Relaxed structures: Fm-3m Cu(100) on Pnma Sr2Si(001)

13 cells of Cu(100) on 2 of Sr2Si(001), with [01-2] along [100]; the film is strained by +4.2% and −4.0% in the plane and +0.1% along its normal. The learned potential PET-MAD placed the film on the substrate, for up to three pairs of terminations. DFT then relaxed up to 6 Å on each side of the interface, with the rest of the substrate held and the rest of the film rigid, and the same atoms of each slab alone.

The interface (Cu91Si20Sr40), relaxed in r2SCAN+rVV10:
151
Lattice="0 8.0908 0 -10.2409 0 0 0 0 48" pbc="T T F"
Sr -6.4 3.73 6.679
Sr -1.279 3.73 6.679
Sr -8.968 7.057 7.311
Sr -3.848 7.057 7.311
Si -8.962 2.076 7.46
Si -3.842 2.076 7.46
Sr -6.403 1.156 9.047
Sr -1.282 1.156 9.047
Si -6.407 6.065 9.1
Si -1.286 6.065 9.1
Sr -8.963 4.011 9.891
Sr -3.842 4.011 9.891
Sr -8.957 8.001 11.343
Sr -3.837 8.001 11.343
Si -6.4 2.051 12.051
Si -1.28 2.051 12.051
Sr -6.4 5.275 12.288
Sr -1.28 5.275 12.288
Sr -8.961 2.816 13.777
Sr -3.84 2.816 13.777
Si -8.961 6.04 14.014
Si -3.84 6.04 14.014
Sr -6.4 0.155 14.709
Sr -1.28 0.155 14.709
Sr -6.4 4.2 16.136
Sr -1.28 4.2 16.136
Si -8.961 1.994 16.831
Si -3.84 1.994 16.831
Sr -8.961 6.861 17.068
Sr -3.84 6.861 17.068
Sr -6.4 1.23 18.557
Sr -1.28 1.23 18.557
Si -6.4 6.096 18.794
Si -1.28 6.096 18.794
Sr -8.961 3.891 19.489
Sr -3.84 3.891 19.489
Sr -8.961 7.936 20.916
Sr -3.84 7.936 20.916
Si -6.4 2.051 21.611
Si -1.28 2.051 21.611
Sr -6.4 5.275 21.848
Sr -1.28 5.275 21.848
Sr -8.961 2.816 23.337
Sr -3.84 2.816 23.337
Si -8.961 6.04 23.574
Si -3.84 6.04 23.574
Sr -1.294 0.163 24.239
Sr -6.387 0.15 24.297
Sr -6.399 4.243 25.546
Sr -1.294 4.135 25.58
Si -3.78 1.846 26.223
Si -8.99 1.866 26.233
Sr -9.024 6.933 26.817
Sr -3.778 6.926 26.871
Sr -6.399 1.078 28.187
Sr -1.235 1.154 28.234
Si -6.421 5.881 28.346
Sr -3.931 3.832 28.545
Sr -8.882 3.917 28.524
Si -1.326 5.927 28.866
Cu -5.339 5.792 30.546
Cu -7.672 6.403 30.457
Cu -10.076 6.92 30.526
Cu -0.645 4.402 30.72
Cu -2.208 7.598 30.65
Cu -4.586 0.103 30.773
Cu -9.303 1.354 30.8
Cu -6.163 3.166 30.834
Cu -2.909 5.25 30.76
Cu -6.952 0.776 30.949
Cu -1.431 1.991 30.955
Cu -3.805 2.436 30.959
Cu -8.494 3.741 31.13
Cu -0.599 0.32 32.524
Cu -4.573 4.239 32.458
Cu -6.911 4.874 32.52
Cu -9.312 5.464 32.514
Cu -8.514 7.78 32.479
Cu -2.964 0.917 32.598
Cu -5.356 1.618 32.637
Cu -10.135 2.89 32.634
Cu -2.241 3.598 32.57
Cu -1.407 6.042 32.567
Cu -3.797 6.631 32.555
Cu -6.134 7.229 32.55
Cu -7.726 2.212 32.714
Cu -1.432 1.946 34.35
Cu -3.784 2.6 34.324
Cu -6.135 3.248 34.345
Cu -4.562 0.078 34.389
Cu -6.938 0.664 34.388
Cu -9.315 1.294 34.361
Cu -8.514 3.862 34.354
Cu -0.642 4.47 34.363
Cu -3.01 5.086 34.374
Cu -5.362 5.694 34.369
Cu -7.724 6.318 34.37
Cu -10.074 6.93 34.376
Cu -2.197 7.537 34.386
Cu -0.634 0.401 36.172
Cu -2.997 1.023 36.172
Cu -5.36 1.646 36.172
Cu -7.724 2.268 36.172
Cu -10.087 2.89 36.172
Cu -2.209 3.513 36.172
Cu -4.573 4.135 36.172
Cu -6.936 4.758 36.172
Cu -9.299 5.38 36.172
Cu -1.422 6.002 36.172
Cu -3.785 6.625 36.172
Cu -6.148 7.247 36.172
Cu -8.511 7.869 36.172
Cu -4.571 0.09 37.927
Cu -6.935 0.713 37.927
Cu -9.298 1.335 37.927
Cu -1.42 1.958 37.927
Cu -3.784 2.58 37.927
Cu -6.147 3.202 37.927
Cu -8.51 3.825 37.927
Cu -0.633 4.447 37.927
Cu -2.996 5.069 37.927
Cu -5.359 5.692 37.927
Cu -7.722 6.314 37.927
Cu -10.086 6.936 37.927
Cu -2.208 7.559 37.927
Cu -0.635 0.4 39.706
Cu -2.999 1.022 39.706
Cu -5.362 1.645 39.706
Cu -7.725 2.267 39.706
Cu -10.088 2.889 39.706
Cu -2.211 3.512 39.706
Cu -4.574 4.134 39.706
Cu -6.938 4.756 39.706
Cu -9.301 5.379 39.706
Cu -1.423 6.001 39.706
Cu -3.786 6.623 39.706
Cu -6.15 7.246 39.706
Cu -8.513 7.868 39.706
Cu -4.573 0.088 41.426
Cu -6.936 0.711 41.426
Cu -9.299 1.333 41.426
Cu -1.422 1.955 41.426
Cu -3.785 2.578 41.426
Cu -6.148 3.2 41.426
Cu -8.511 3.822 41.426
Cu -0.634 4.445 41.426
Cu -2.997 5.067 41.426
Cu -5.36 5.689 41.426
Cu -7.724 6.312 41.426
Cu -10.087 6.934 41.426
Cu -2.209 7.557 41.426

The strained slab of Fm-3m Cu(100) alone (Cu91), relaxed in r2SCAN+rVV10:
91
Lattice="0 8.0908 0 -10.2409 0 0 0 0 24" pbc="T T F"
Cu -4.573 0.084 6.667
Cu -6.936 0.707 6.667
Cu -9.3 1.328 6.667
Cu -1.422 1.951 6.667
Cu -3.785 2.573 6.667
Cu -6.148 3.196 6.667
Cu -8.512 3.817 6.667
Cu -0.634 4.441 6.667
Cu -2.998 5.063 6.667
Cu -5.361 5.686 6.667
Cu -7.724 6.308 6.667
Cu -10.088 6.931 6.667
Cu -2.21 7.553 6.667
Cu -0.634 0.396 8.402
Cu -2.998 1.018 8.402
Cu -5.361 1.64 8.401
Cu -7.724 2.263 8.402
Cu -10.087 2.885 8.401
Cu -2.21 3.507 8.401
Cu -4.573 4.129 8.401
Cu -6.936 4.752 8.401
Cu -9.3 5.374 8.401
Cu -1.422 5.997 8.401
Cu -3.785 6.619 8.402
Cu -6.149 7.242 8.401
Cu -8.512 7.864 8.402
Cu -4.573 0.084 10.198
Cu -6.936 0.707 10.198
Cu -9.3 1.329 10.198
Cu -1.422 1.952 10.198
Cu -3.785 2.574 10.198
Cu -6.148 3.196 10.198
Cu -8.512 3.819 10.198
Cu -0.634 4.441 10.198
Cu -2.998 5.063 10.198
Cu -5.361 5.686 10.198
Cu -7.724 6.308 10.198
Cu -10.087 6.93 10.198
Cu -2.21 7.553 10.198
Cu -0.634 0.396 12.002
Cu -2.997 1.018 12.002
Cu -5.361 1.641 12.002
Cu -7.724 2.263 12.002
Cu -10.087 2.885 12.002
Cu -2.21 3.508 12.002
Cu -4.573 4.13 12.002
Cu -6.936 4.752 12.002
Cu -9.299 5.375 12.002
Cu -1.422 5.997 12.002
Cu -3.785 6.619 12.002
Cu -6.148 7.242 12.002
Cu -8.512 7.864 12.002
Cu -4.572 0.085 13.757
Cu -6.935 0.707 13.757
Cu -9.298 1.33 13.757
Cu -1.421 1.952 13.757
Cu -3.784 2.575 13.757
Cu -6.147 3.197 13.757
Cu -8.511 3.819 13.757
Cu -0.633 4.442 13.757
Cu -2.996 5.064 13.757
Cu -5.359 5.686 13.757
Cu -7.723 6.309 13.757
Cu -10.086 6.931 13.757
Cu -2.208 7.553 13.757
Cu -0.636 0.395 15.536
Cu -2.999 1.017 15.536
Cu -5.362 1.639 15.536
Cu -7.725 2.262 15.536
Cu -10.089 2.884 15.536
Cu -2.211 3.506 15.536
Cu -4.574 4.129 15.536
Cu -6.938 4.751 15.536
Cu -9.301 5.373 15.536
Cu -1.423 5.996 15.536
Cu -3.787 6.618 15.536
Cu -6.15 7.241 15.536
Cu -8.513 7.863 15.536
Cu -4.573 0.083 17.256
Cu -6.936 0.705 17.256
Cu -9.3 1.328 17.256
Cu -1.422 1.95 17.256
Cu -3.785 2.572 17.256
Cu -6.148 3.195 17.256
Cu -8.512 3.817 17.256
Cu -0.634 4.439 17.256
Cu -2.997 5.062 17.256
Cu -5.361 5.684 17.256
Cu -7.724 6.307 17.256
Cu -10.087 6.929 17.256
Cu -2.21 7.551 17.256
